Relaxed point defects in Sr4GeP4 (P-43n)

Each is one defect in a periodic cell, named by the atoms that it adds and removes. Nearby atoms may have rearranged, and its site needn't be the most stable one. Unless it was free, the lattice is the bulk crystal's, which may come from another functional.

One Sr vacancy (Ge8P32Sr31, charge -2), relaxed in r2SCAN:
71
Lattice="12.5344 0 0 0 12.5344 0 0 0 12.5344" pbc="T T T"
Ge 9.394 6.221 0.004
Sr 8.22 10.879 1.063
Sr 4.439 1.646 1.195
P 1.345 1.346 1.337
P 4.391 4.818 1.328
P 8.106 7.717 1.333
P 1.843 7.636 1.444
P 10.665 4.914 1.512
P 11.238 11.182 1.452
Sr 1.204 4.441 1.645
Sr 11.312 8.101 1.607
P 7.634 1.448 1.833
Sr 10.785 1.793 1.809
Sr 7.463 4.583 1.809
Sr 5.074 7.935 1.79
Sr 1.816 10.786 1.79
P 4.971 11.054 1.833
Ge 6.311 12.504 3.097
Sr 1.646 1.198 4.427
P 4.821 1.339 4.38
Sr 4.447 4.451 4.439
Sr 8.103 8.095 4.439
P 7.755 11.196 4.421
Sr 10.879 11.334 4.454
Sr 10.734 5.054 4.616
Sr 1.819 7.459 4.578
P 11.224 8.08 4.748
P 1.335 4.389 4.815
P 7.627 4.906 4.912
P 4.918 7.626 4.896
P 1.516 10.663 4.91
P 11.058 1.837 4.964
Sr 4.618 10.734 5.047
Sr 7.937 1.798 5.065
Ge 0.007 9.392 6.213
Ge 12.502 3.103 6.309
Ge 6.269 6.27 6.261
Sr 4.579 1.815 7.456
P 11.098 10.646 7.521
Sr 7.987 10.732 7.535
P 1.448 1.839 7.626
P 4.905 4.918 7.618
P 7.631 7.626 7.62
P 1.341 8.102 7.709
P 11.191 4.423 7.752
Sr 1.798 5.072 7.931
Sr 10.738 7.541 7.983
P 7.714 1.34 8.094
Sr 8.09 4.442 8.097
Sr 4.444 8.105 8.087
P 4.755 11.225 8.073
Sr 1.61 11.309 8.102
Sr 10.874 1.076 8.208
Ge 6.215 0.014 9.386
P 7.522 11.103 10.642
P 4.911 1.523 10.653
Sr 5.058 4.624 10.722
Sr 7.541 7.993 10.729
Sr 1.792 1.815 10.776
Sr 11.334 4.459 10.878
Sr 1.068 8.216 10.874
P 1.839 4.973 11.051
P 10.646 7.528 11.088
P 11.186 1.461 11.23
P 8.082 4.757 11.22
P 4.424 7.757 11.187
P 1.465 11.236 11.182
Sr 8.104 1.616 11.302
Sr 4.462 10.884 11.325
Ge 12.427 12.424 12.418
Ge 3.102 6.315 12.5

One interstitial P atom (Ge8P33Sr32, charge +1), loosely relaxed in r2SCAN:
73
Lattice="12.5344 0 0 0 12.5344 0 0 0 12.5344" pbc="T T T"
Sr 4.734 1.936 1.084
P 1.615 1.235 1.173
Sr 8.064 10.942 1.182
P 4.441 4.897 1.343
P 8.066 7.771 1.305
P 11.076 11.196 1.322
P 10.647 4.927 1.442
P 1.757 7.44 1.476
Sr 1.206 4.42 1.673
Sr 11.201 8.005 1.652
Sr 10.726 1.811 1.808
Sr 7.492 4.683 1.842
Sr 4.984 7.949 1.804
Sr 1.383 10.319 1.808
P 4.722 11.357 1.789
P 7.7 1.547 1.855
P 2.984 12.528 2.379
Ge 6.322 0.175 3.173
P 7.664 11.19 4.319
Sr 8.048 8.113 4.431
P 4.951 1.465 4.509
Sr 4.435 4.508 4.457
Sr 10.83 11.341 4.467
Sr 1.683 1.227 4.573
Sr 10.709 5.081 4.589
Sr 1.78 7.456 4.642
P 1.311 4.424 4.798
P 11.158 8.124 4.773
P 11.096 1.859 4.897
P 7.615 4.979 4.907
P 4.874 7.695 4.893
P 1.372 10.663 4.925
Sr 4.518 10.818 5.015
Sr 8.007 1.92 5.116
Ge 12.51 3.154 6.268
Ge 6.24 6.326 6.253
Ge 12.475 9.387 6.274
Sr 7.871 10.738 7.424
Sr 4.619 1.862 7.479
P 1.455 1.86 7.601
P 4.886 4.958 7.6
P 7.585 7.667 7.619
P 10.998 10.684 7.589
P 11.163 4.408 7.727
P 1.281 8.101 7.741
Sr 1.797 5.065 7.92
Sr 10.666 7.471 7.907
Sr 1.608 11.314 8.041
Sr 10.883 1.201 8.085
P 7.768 1.343 8.128
Sr 8.054 4.49 8.078
Sr 4.403 8.13 8.057
P 4.764 11.247 8.095
Ge 6.263 0.024 9.387
P 4.948 1.515 10.636
Sr 1.854 1.794 10.634
Sr 5.055 4.67 10.658
Sr 7.411 7.967 10.702
Sr 10.654 10.681 10.671
P 7.542 11.09 10.7
Sr 1.146 8.014 10.839
Sr 11.338 4.466 10.86
P 10.636 7.597 11.041
P 1.859 4.878 11.061
P 1.281 11.065 11.125
P 11.25 1.398 11.217
P 8.08 4.804 11.177
P 4.352 7.781 11.207
Sr 8.123 1.691 11.297
Sr 4.343 10.929 11.262
Ge 3.104 6.253 12.508
Ge 9.348 6.266 12.481
Ge 0.001 12.446 12.469

One interstitial P atom (Ge8P33Sr32, charge +3), relaxed in r2SCAN:
73
Lattice="12.5344 0 0 0 12.5344 0 0 0 12.5344" pbc="T T T"
Ge 0.085 12.456 0.025
Sr 4.758 2.008 0.875
Sr 8.224 10.88 1.115
P 4.462 4.917 1.324
P 8.087 7.778 1.324
P 1.747 1.335 1.367
P 11.21 11.209 1.403
P 10.649 4.937 1.469
P 1.803 7.491 1.502
Sr 1.205 4.473 1.695
Sr 11.261 8.005 1.688
P 4.736 11.344 1.75
P 7.673 1.519 1.8
Sr 10.723 1.838 1.841
Sr 7.488 4.698 1.824
Sr 5.016 7.928 1.789
Sr 1.569 10.393 1.864
P 3.189 0.113 2.661
Ge 6.358 0.067 3.003
P 4.526 1.341 3.971
P 7.613 11.211 4.315
Sr 4.331 4.573 4.404
Sr 8.026 8.059 4.435
Sr 10.821 11.298 4.502
Sr 10.663 5.09 4.611
Sr 1.397 1.154 4.669
Sr 1.738 7.451 4.669
P 1.251 4.409 4.819
P 11.122 8.128 4.814
P 7.518 4.864 4.896
P 4.853 7.66 4.876
P 11.014 1.859 4.955
P 1.373 10.642 4.962
Sr 4.508 10.696 5.038
Sr 8.029 1.844 5.053
Ge 6.203 6.28 6.243
Ge 12.457 3.189 6.324
Ge 12.461 9.376 6.314
Sr 4.538 1.869 7.439
Sr 7.888 10.692 7.44
P 1.409 1.866 7.633
P 4.836 4.927 7.565
P 7.563 7.625 7.594
P 11.003 10.69 7.62
P 11.125 4.412 7.771
P 1.272 8.116 7.774
Sr 1.77 5.089 7.948
Sr 10.65 7.46 7.943
P 7.734 1.335 8.024
P 4.777 11.262 8.029
Sr 10.867 1.197 8.118
Sr 8.036 4.465 8.06
Sr 4.39 8.107 8.053
Sr 1.612 11.314 8.075
Ge 6.279 0.038 9.314
P 4.959 1.543 10.524
Sr 5.063 4.72 10.621
Sr 1.866 1.82 10.658
Sr 7.437 7.961 10.693
Sr 10.725 10.689 10.687
P 7.58 11.125 10.666
Sr 11.347 4.493 10.887
Sr 1.167 8.039 10.871
P 1.866 4.891 11.09
P 10.653 7.629 11.079
Sr 8.145 1.709 11.242
P 8.098 4.815 11.182
P 4.37 7.793 11.194
Sr 4.414 10.909 11.178
P 1.375 11.126 11.207
P 11.339 1.414 11.326
Ge 3.121 6.273 12.511
Ge 9.365 6.283 12.501

One interstitial P atom (Ge8P33Sr32, charge -1), loosely relaxed in r2SCAN:
73
Lattice="12.5344 0 0 0 12.5344 0 0 0 12.5344" pbc="T T T"
Ge 9.411 6.284 0.005
Ge 3.438 6.301 0.348
Sr 4.371 1.943 1.151
Sr 8.087 10.92 1.214
P 1.289 1.311 1.366
P 8.198 7.79 1.372
P 11.153 11.134 1.358
P 10.662 4.925 1.479
P 1.862 7.589 1.508
Sr 11.352 8.084 1.66
P 7.582 1.492 1.846
Sr 10.704 1.78 1.796
Sr 1.059 4.51 1.785
P 4.75 5.051 1.785
Sr 1.814 10.709 1.813
P 4.891 11.142 1.848
Sr 7.594 4.612 1.897
Sr 5.222 8.062 1.994
Ge 6.217 0.054 3.105
Sr 1.663 1.17 4.418
P 4.787 1.357 4.431
P 7.71 11.215 4.403
Sr 10.869 11.31 4.445
Sr 8.137 8.099 4.506
Sr 4.493 4.438 4.585
Sr 10.712 5.046 4.623
Sr 1.865 7.467 4.602
P 1.323 4.368 4.785
P 11.218 8.085 4.796
P 11.036 1.816 4.889
P 1.468 10.653 4.924
P 7.66 4.936 4.968
P 4.928 7.714 5.032
Sr 7.917 1.807 5.063
Sr 4.607 10.766 5.096
Ge 12.496 3.065 6.239
Ge 6.293 6.311 6.307
Ge -0.001 9.373 6.26
P 1.436 1.747 7.514
Sr 4.572 1.809 7.496
Sr 7.904 10.712 7.478
P 4.913 4.929 7.621
P 11.04 10.644 7.583
P 11.138 4.361 7.676
Sr 1.79 5.034 7.72
P 7.65 7.626 7.686
P 1.32 8.098 7.74
Sr 10.747 7.428 7.958
Sr 10.85 1.153 8.068
P 7.725 1.324 8.109
Sr 8.077 4.437 8.077
P 4.779 11.195 8.136
Sr 1.636 11.28 8.095
Sr 4.43 8.084 8.153
Ge 6.253 0.002 9.406
P 1.416 4.822 10.516
P 4.931 1.5 10.649
Sr 5.153 4.722 10.608
Sr 1.753 1.811 10.651
Sr 10.72 10.661 10.717
P 7.588 11.071 10.693
Sr 11.144 4.331 10.82
Sr 7.483 7.97 10.768
Sr 1.257 7.901 10.928
P 10.682 7.587 11.068
P 11.112 1.265 11.161
P 8.097 4.819 11.225
P 1.329 11.109 11.178
Sr 8.027 1.663 11.341
P 4.445 7.737 11.289
Sr 4.432 10.913 11.361
P 2.778 4.295 12.09
Ge 12.513 12.486 12.526

One interstitial P atom (Ge8P33Sr32, charge +2, atomic moments summing to 0.5 μB), relaxed in r2SCAN:
73
Lattice="12.5344 0 0 0 12.5344 0 0 0 12.5344" pbc="T T T"
Sr 4.763 1.981 0.982
P 1.665 1.221 1.249
Sr 8.11 10.925 1.165
P 4.443 4.906 1.345
P 8.076 7.773 1.309
P 11.129 11.183 1.338
P 10.646 4.92 1.449
P 1.771 7.462 1.484
Sr 1.205 4.435 1.688
Sr 11.229 8 1.661
P 7.669 1.523 1.832
Sr 10.717 1.809 1.823
Sr 7.491 4.694 1.842
Sr 4.996 7.932 1.802
Sr 1.479 10.365 1.814
P 4.71 11.377 1.759
P 3.073 0.093 2.498
Ge 6.325 0.133 3.145
P 7.653 11.196 4.326
P 4.845 1.417 4.404
Sr 4.415 4.534 4.445
Sr 8.049 8.096 4.431
Sr 10.834 11.338 4.472
Sr 1.586 1.208 4.63
Sr 10.698 5.09 4.6
Sr 1.774 7.455 4.644
P 1.301 4.415 4.807
P 11.148 8.127 4.778
P 11.066 1.868 4.915
P 7.597 4.954 4.908
P 4.875 7.686 4.888
P 1.38 10.66 4.925
Sr 4.51 10.769 5.037
Sr 7.998 1.906 5.098
Ge 12.489 3.171 6.29
Ge 6.239 6.32 6.252
Ge 12.468 9.383 6.272
Sr 7.875 10.727 7.431
Sr 4.593 1.868 7.468
P 1.436 1.868 7.62
P 4.876 4.953 7.584
P 7.582 7.664 7.615
P 10.998 10.688 7.581
P 11.151 4.413 7.744
P 1.282 8.114 7.738
Sr 1.79 5.075 7.929
Sr 10.663 7.464 7.907
Sr 1.604 11.316 8.04
Sr 10.874 1.201 8.088
P 7.752 1.347 8.101
Sr 8.052 4.494 8.079
Sr 4.403 8.122 8.057
P 4.765 11.253 8.08
Ge 6.266 0.028 9.366
P 4.944 1.525 10.596
Sr 1.854 1.795 10.649
Sr 5.054 4.693 10.642
Sr 7.41 7.957 10.702
Sr 10.654 10.657 10.652
P 7.545 11.097 10.694
Sr 1.149 8.012 10.838
Sr 11.339 4.475 10.862
P 10.642 7.596 11.048
P 1.86 4.869 11.081
P 1.3 11.076 11.133
P 8.081 4.802 11.185
P 4.347 7.782 11.203
Sr 4.362 10.914 11.221
P 11.274 1.398 11.253
Sr 8.128 1.696 11.274
Ge 3.104 6.257 12.514
Ge 9.351 6.267 12.485
Ge -0.001 12.417 12.468

One interstitial Ge atom (Ge9P32Sr32, charge +4), relaxed in r2SCAN:
73
Lattice="12.5344 0 0 0 12.5344 0 0 0 12.5344" pbc="T T T"
Ge 6.271 3.134 0.005
Ge 9.347 6.204 0.066
P 4.655 4.575 1.195
Sr 8.068 10.84 1.179
P 11.12 11.118 1.286
P 1.189 1.324 1.436
Sr 4.064 1.438 1.394
P 8.127 7.738 1.358
P 10.67 4.898 1.476
P 1.991 7.408 1.53
P 7.464 1.69 1.615
Sr 1.15 4.406 1.66
Sr 11.34 8.025 1.691
Sr 10.701 1.794 1.837
Sr 5.088 7.96 1.797
Sr 1.765 10.629 1.848
P 4.909 11.062 1.859
Sr 7.662 4.832 2.207
Ge 6.205 0.063 3.079
P 7.798 11.4 4.276
P 4.797 1.368 4.402
Sr 4.435 4.472 4.435
Sr 10.925 11.34 4.421
Sr 1.606 1.172 4.516
Sr 8.118 8.178 4.507
Sr 10.785 5.092 4.665
Sr 1.848 7.46 4.66
P 1.324 4.412 4.775
P 11.213 8.134 4.781
P 11.042 1.855 4.944
P 4.977 7.678 4.852
P 1.485 10.666 4.948
Sr 7.927 1.861 5.119
P 7.698 4.94 5.08
Sr 4.575 10.774 5.071
Ge 0 3.133 6.269
Ge 6.268 6.331 6.269
Ge 12.532 9.399 6.268
Sr 4.609 1.862 7.417
P 4.834 4.942 7.46
Sr 7.952 10.769 7.455
P 1.495 1.856 7.592
P 11.045 10.661 7.587
P 7.562 7.677 7.682
P 11.208 4.406 7.763
P 1.319 8.136 7.756
Sr 1.748 5.094 7.876
Sr 10.69 7.457 7.878
Sr 10.927 1.171 8.016
Sr 4.418 8.175 8.033
P 7.737 1.366 8.131
Sr 8.1 4.47 8.106
Sr 1.607 11.341 8.111
P 4.734 11.397 8.258
Ge 6.328 0.059 9.455
Sr 4.874 4.826 10.333
Sr 1.837 1.792 10.694
Sr 7.45 7.96 10.734
Sr 10.769 10.622 10.682
P 7.624 11.06 10.677
P 5.076 1.688 10.918
Sr 11.388 4.402 10.878
Sr 1.19 8.031 10.85
P 10.546 7.4 11.007
P 11.347 1.324 11.1
Sr 8.471 1.432 11.14
P 1.866 4.899 11.066
P 4.411 7.737 11.176
P 1.418 11.126 11.241
P 7.886 4.57 11.345
Sr 4.467 10.84 11.353
Ge 3.185 6.21 12.472
Ge 0.001 12.469 12.532

One interstitial Ge atom (Ge9P32Sr32, charge +2), relaxed in r2SCAN:
73
Lattice="12.5344 0 0 0 12.5344 0 0 0 12.5344" pbc="T T T"
Ge 12.485 0.096 0.06
Ge 9.673 3.254 0.081
Sr 4.448 1.639 1.236
Sr 8.032 10.868 1.244
P 4.444 4.797 1.302
P 10.794 4.939 1.325
P 8.147 7.703 1.341
P 1.328 1.37 1.424
P 1.852 7.611 1.439
P 11.14 11.196 1.353
Sr 1.298 4.426 1.643
Sr 11.377 8.178 1.676
Sr 5.054 7.935 1.835
Sr 1.807 10.752 1.849
P 7.578 1.418 1.882
Sr 7.425 4.59 1.888
P 4.89 11.036 1.858
Sr 10.719 1.566 2.164
Ge 6.212 12.495 3.164
P 4.755 1.313 4.434
P 7.704 11.155 4.428
Sr 1.657 1.178 4.51
Sr 4.441 4.424 4.452
Sr 8.075 8.062 4.48
Sr 10.831 11.269 4.543
Sr 10.725 5.043 4.626
Sr 1.815 7.453 4.595
P 1.316 4.386 4.772
P 11.191 8.105 4.789
P 7.632 4.885 4.913
P 4.908 7.585 4.911
P 1.441 10.67 4.937
Sr 7.859 1.767 5.078
P 11.017 1.813 5.074
Sr 4.576 10.679 5.075
Ge 0 3.133 6.291
Ge 6.262 6.24 6.271
Ge 0.012 9.382 6.283
Sr 4.566 1.799 7.466
Sr 7.907 10.689 7.463
P 4.936 4.872 7.627
P 11.047 10.664 7.623
P 1.435 1.881 7.657
P 11.188 4.464 7.663
P 7.609 7.577 7.659
P 1.329 8.114 7.747
Sr 1.872 5.081 7.855
Sr 10.682 7.504 7.874
Sr 8.097 4.385 8.012
Sr 10.828 1.218 8.114
P 7.686 1.285 8.129
Sr 4.444 8.064 8.084
P 4.736 11.151 8.117
Sr 1.624 11.362 8.074
Ge 6.182 12.471 9.353
Sr 11.589 4.738 10.598
P 4.871 1.426 10.673
Sr 1.828 1.864 10.732
Sr 5.083 4.57 10.698
Sr 7.456 8 10.701
Sr 10.674 10.753 10.729
P 7.547 11.023 10.677
Sr 1.25 8.16 10.861
P 1.958 4.962 11.021
P 10.702 7.688 11.041
P 11.147 1.64 11.234
P 8.376 4.698 11.181
P 4.465 7.743 11.205
P 1.226 11.304 11.155
Sr 7.858 1.43 11.334
Sr 4.393 10.875 11.352
Ge 3.172 6.296 12.517
Ge 9.461 6.392 12.51

One interstitial Ge atom (Ge9P32Sr32, charge +1, atomic moments summing to 0.4 μB), loosely relaxed in r2SCAN:
73
Lattice="12.5344 0 0 0 12.5344 0 0 0 12.5344" pbc="T T T"
Ge 12.523 0.038 0.056
Sr 4.461 1.631 1.235
Sr 8.043 10.87 1.237
P 4.435 4.791 1.314
P 8.134 7.728 1.346
P 1.362 1.324 1.431
P 10.787 4.929 1.357
P 1.846 7.596 1.45
P 11.16 11.158 1.368
Sr 1.276 4.399 1.635
Sr 11.356 8.135 1.669
Sr 7.449 4.587 1.847
Sr 5.058 7.924 1.829
P 7.589 1.417 1.882
Sr 1.817 10.718 1.854
P 4.896 11.026 1.865
Sr 10.729 1.566 2.111
Ge 6.221 12.494 3.164
P 4.76 1.311 4.444
Sr 4.447 4.423 4.445
P 7.709 11.159 4.438
Sr 1.663 1.179 4.507
Sr 8.077 8.063 4.463
Sr 10.838 11.27 4.53
Sr 10.719 5.034 4.609
Sr 1.811 7.447 4.594
P 1.318 4.384 4.779
P 11.198 8.104 4.793
P 7.625 4.886 4.905
P 4.9 7.588 4.909
P 1.452 10.671 4.947
Sr 7.87 1.773 5.076
P 11.024 1.808 5.063
Sr 4.584 10.68 5.074
Ge 12.53 3.129 6.292
Ge 6.264 6.247 6.263
Ge 0.013 9.386 6.285
Sr 4.572 1.804 7.474
Sr 7.913 10.699 7.466
P 4.93 4.884 7.626
P 7.609 7.6 7.632
P 11.053 10.675 7.622
P 1.438 1.878 7.66
P 11.182 4.462 7.668
P 1.33 8.107 7.745
Sr 1.864 5.074 7.873
Sr 10.681 7.51 7.883
Sr 8.083 4.405 8.044
Sr 10.832 1.232 8.135
P 7.692 1.291 8.123
Sr 4.44 8.065 8.085
P 4.747 11.158 8.117
Sr 1.633 11.355 8.085
Ge 6.193 12.483 9.365
Sr 11.544 4.749 10.625
P 4.873 1.435 10.674
Sr 1.814 1.853 10.749
Sr 5.087 4.585 10.713
Sr 7.43 7.986 10.688
Sr 10.688 10.766 10.741
P 7.555 11.036 10.677
Sr 1.231 8.153 10.866
P 1.941 4.951 11.031
P 10.688 7.72 11.03
P 8.199 4.807 11.171
P 4.43 7.754 11.205
P 1.287 11.25 11.158
Sr 7.884 1.484 11.332
P 11.184 1.603 11.277
Sr 4.405 10.876 11.355
Ge 9.724 3.306 12.528
Ge 3.158 6.288 12.52
Ge 9.422 6.395 12.49

P in place of one Sr atom (Ge8P33Sr31, charge +3), loosely relaxed in r2SCAN:
72
Lattice="12.5344 0 0 0 12.5344 0 0 0 12.5344" pbc="T T T"
Ge 3.127 6.278 0.3
P 0.707 3.851 0.704
Sr 4.486 1.778 1.21
P 1.279 1.895 1.228
Sr 8.105 10.919 1.231
P 11.503 4.767 1.409
P 4.58 4.88 1.367
P 8.319 7.657 1.408
P 11.255 11.245 1.398
P 1.934 7.785 1.513
Sr 11.448 8.094 1.687
Sr 7.477 4.624 1.836
Sr 1.842 10.731 1.847
P 4.906 11.126 1.835
P 7.608 1.495 1.85
Sr 10.689 1.771 1.904
Sr 5.151 7.999 1.883
Ge 6.247 0.023 3.134
P 4.77 1.332 4.393
Sr 4.391 4.444 4.438
P 7.714 11.184 4.381
Sr 1.651 1.293 4.469
Sr 8.121 8.075 4.531
Sr 10.854 11.324 4.515
Sr 10.821 5.023 4.611
Sr 1.813 7.408 4.581
P 11.208 8.106 4.78
P 1.327 4.404 4.891
P 7.651 4.894 4.911
P 4.925 7.611 4.915
P 1.464 10.702 4.93
P 11.062 1.829 4.953
Sr 7.913 1.801 5.076
Sr 4.588 10.721 5.074
Ge 0.002 3.127 6.302
Ge 6.261 6.239 6.265
Ge 0.02 9.381 6.252
Sr 4.599 1.804 7.453
Sr 7.904 10.712 7.454
P 1.459 1.84 7.627
P 7.618 7.592 7.642
P 11.067 10.647 7.592
P 11.183 4.406 7.731
P 4.923 4.881 7.657
P 1.341 8.117 7.765
Sr 1.819 5.06 7.873
Sr 10.72 7.457 7.86
Sr 10.852 1.167 8.028
Sr 8.077 4.411 8.033
Sr 1.671 11.325 8.039
P 7.724 1.309 8.142
Sr 4.423 8.066 8.055
P 4.786 11.177 8.148
Ge 6.238 12.524 9.402
Sr 1.838 1.73 10.609
Sr 7.337 7.988 10.632
Sr 10.629 10.696 10.615
P 4.912 1.472 10.694
Sr 11.219 4.42 10.721
P 7.568 11.048 10.719
Sr 5.087 4.598 10.792
Sr 1.257 8.137 10.93
P 10.739 7.635 10.994
P 11.091 1.354 11.135
P 4.299 7.581 11.19
P 1.374 11.269 11.236
Sr 8.027 1.616 11.34
P 8.21 4.785 11.286
Sr 4.456 10.859 11.35
P 1.663 4.769 11.545
Ge 9.387 6.444 12.344
Ge 12.393 12.532 12.408

P in place of one Sr atom (Ge8P33Sr31, charge -1), relaxed in r2SCAN:
72
Lattice="12.5344 0 0 0 12.5344 0 0 0 12.5344" pbc="T T T"
Ge 9.343 6.226 0.114
P 11.267 10.868 1.022
Sr 8.122 10.823 1.06
Sr 4.429 1.63 1.169
P 4.38 4.798 1.312
P 1.274 1.267 1.374
P 1.849 7.617 1.449
P 8.074 7.675 1.421
P 10.666 4.875 1.526
Sr 1.221 4.418 1.652
Sr 1.88 10.736 1.711
P 7.657 1.432 1.812
Sr 10.756 1.808 1.76
Sr 5.056 7.924 1.809
Sr 11.355 7.926 1.765
P 4.981 11.056 1.809
Sr 7.423 4.536 1.858
Ge 6.316 12.517 3.083
P 4.818 1.351 4.344
Sr 1.65 1.186 4.434
P 7.761 11.205 4.396
Sr 10.868 11.314 4.393
Sr 4.445 4.46 4.451
Sr 8.092 8.101 4.481
Sr 10.717 5.035 4.65
Sr 1.837 7.457 4.592
P 1.335 4.392 4.804
P 11.212 8.056 4.791
P 1.477 10.655 4.804
P 11.056 1.835 4.941
P 7.621 4.91 4.93
P 4.925 7.638 4.908
Sr 4.613 10.745 5.026
Sr 7.943 1.8 5.056
Ge 0.014 9.41 6.185
Ge 12.514 3.106 6.3
Ge 6.271 6.283 6.283
Sr 4.588 1.851 7.427
P 11.082 10.678 7.435
Sr 7.97 10.763 7.518
P 1.455 1.849 7.608
P 4.899 4.944 7.626
P 7.636 7.647 7.651
P 1.343 8.14 7.7
P 11.197 4.432 7.763
Sr 1.797 5.102 7.922
Sr 10.741 7.594 7.961
P 4.75 11.256 8.042
P 7.709 1.382 8.064
Sr 8.099 4.46 8.087
Sr 4.462 8.137 8.093
Sr 1.617 11.336 8.051
Sr 10.866 1.076 8.19
Ge 6.207 0.067 9.347
P 4.933 1.587 10.642
P 7.57 11.174 10.591
Sr 1.851 1.884 10.71
Sr 5.092 4.672 10.713
Sr 7.576 8.079 10.788
Sr 11.337 4.476 10.909
Sr 1.142 8.325 10.874
P 1.82 5.014 11.042
P 1.588 11.325 11.106
P 11.22 1.499 11.214
P 8.16 4.83 11.193
P 4.433 7.787 11.203
Sr 8.106 1.624 11.276
P 10.713 7.717 11.253
Sr 4.534 10.925 11.286
P 10.357 9.829 11.699
Ge 12.521 12.461 12.309
Ge 3.103 6.317 12.492

P in place of one Sr atom (Ge8P33Sr31, charge -3), relaxed in r2SCAN:
72
Lattice="12.5344 0 0 0 12.5344 0 0 0 12.5344" pbc="T T T"
Ge 9.432 6.172 0.026
Sr 8.321 10.868 0.994
Sr 4.47 1.647 1.188
P 4.424 4.821 1.338
P 8.138 7.698 1.345
P 1.386 1.332 1.356
P 1.867 7.628 1.457
P 11.293 11.189 1.53
Sr 1.219 4.428 1.635
P 10.683 4.897 1.575
Sr 11.332 8.091 1.615
P 7.662 1.421 1.809
Sr 10.806 1.795 1.844
Sr 7.498 4.552 1.811
Sr 5.116 7.946 1.777
Sr 1.839 10.779 1.8
P 4.985 11.044 1.835
Ge 6.352 12.473 3.073
Sr 1.639 1.187 4.429
P 4.841 1.354 4.35
Sr 4.466 4.467 4.428
P 7.773 11.19 4.438
Sr 8.135 8.103 4.456
Sr 10.879 11.319 4.496
Sr 10.751 5.049 4.649
Sr 1.853 7.441 4.578
P 11.258 8.055 4.739
P 1.351 4.355 4.839
P 7.637 4.899 4.93
P 4.947 7.634 4.894
P 1.559 10.648 4.88
P 11.045 1.817 5.002
Sr 4.637 10.748 5.04
Sr 7.93 1.78 5.071
Ge 0.048 9.372 6.178
Ge 6.278 6.277 6.272
Ge 12.477 3.076 6.352
Sr 4.48 1.884 7.388
P 11.136 10.595 7.506
P 4.905 4.942 7.632
P 7.643 7.626 7.638
P 1.401 1.815 7.661
P 1.372 8.09 7.704
Sr 7.972 10.742 7.656
P 11.189 4.436 7.766
Sr 1.792 5.078 7.935
Sr 10.739 7.601 8.033
P 4.654 11.291 8.027
P 7.677 1.348 8.102
Sr 8.102 4.444 8.117
Sr 4.478 8.146 8.113
Sr 1.579 11.291 8.085
Sr 10.821 0.956 8.332
Ge 6.063 0.122 9.312
P 9.262 10.915 10.443
P 4.837 1.599 10.626
Sr 5.096 4.652 10.734
Sr 7.682 8.062 10.746
P 7.167 11.071 10.728
Sr 1.783 1.827 10.798
Sr 11.351 4.444 10.871
Sr 1.099 8.191 10.878
P 1.862 4.979 11.06
P 10.735 7.427 11.135
P 8.122 4.71 11.237
P 4.464 7.783 11.204
P 1.404 11.223 11.167
Sr 8.158 1.465 11.255
P 11.25 1.554 11.317
Sr 4.358 10.919 11.326
Ge 12.423 12.423 12.448
Ge 3.132 6.321 12.503

P in place of one Sr atom (Ge8P33Sr31, charge +2, atomic moments summing to 0.5 μB), loosely relaxed in r2SCAN:
72
Lattice="12.5344 0 0 0 12.5344 0 0 0 12.5344" pbc="T T T"
Ge 3.102 6.236 0.249
P 0.722 4 0.845
Sr 4.458 1.765 1.208
P 1.186 1.876 1.204
Sr 8.123 10.903 1.23
P 4.58 4.853 1.341
P 11.248 4.836 1.367
P 8.338 7.617 1.402
P 11.259 11.259 1.401
P 1.95 7.769 1.512
Sr 11.451 8.096 1.674
P 7.592 1.489 1.842
Sr 7.485 4.617 1.819
Sr 5.139 7.961 1.844
Sr 1.833 10.705 1.842
P 4.909 11.113 1.832
Sr 10.663 1.799 1.879
Ge 6.246 0.015 3.125
Sr 1.636 1.295 4.448
P 4.766 1.327 4.392
Sr 4.401 4.449 4.416
P 7.721 11.189 4.383
Sr 8.122 8.062 4.511
Sr 10.867 11.334 4.501
Sr 10.832 5.036 4.587
Sr 1.818 7.41 4.581
P 11.218 8.111 4.784
P 11.064 1.848 4.947
P 1.342 4.409 4.925
P 7.659 4.893 4.913
P 4.922 7.604 4.904
P 1.467 10.704 4.937
Sr 7.912 1.81 5.066
Sr 4.591 10.709 5.065
Ge 0 3.128 6.32
Ge 6.263 6.238 6.26
Ge 0.021 9.384 6.261
Sr 4.595 1.811 7.455
Sr 7.904 10.701 7.458
P 1.452 1.825 7.629
P 4.918 4.883 7.642
P 7.621 7.594 7.636
P 11.065 10.649 7.601
P 11.178 4.409 7.734
P 1.351 8.123 7.764
Sr 1.814 5.062 7.906
Sr 10.724 7.459 7.885
Sr 10.845 1.164 8.039
Sr 8.076 4.416 8.048
P 7.717 1.302 8.125
Sr 4.444 8.069 8.064
P 4.787 11.18 8.135
Sr 1.666 11.323 8.066
Ge 6.239 12.52 9.403
Sr 1.818 1.762 10.623
P 4.908 1.469 10.689
Sr 11.243 4.385 10.729
Sr 7.425 7.94 10.672
Sr 10.683 10.719 10.668
P 7.579 11.041 10.711
Sr 5.109 4.615 10.778
Sr 1.253 8.13 10.934
P 10.736 7.636 11.004
P 11.083 1.35 11.12
P 8.199 4.778 11.248
P 4.324 7.589 11.174
P 1.378 11.274 11.248
Sr 8.031 1.623 11.327
Sr 4.458 10.846 11.341
P 1.64 4.818 11.506
Ge 9.494 6.322 12.406
Ge 12.446 0.076 12.464
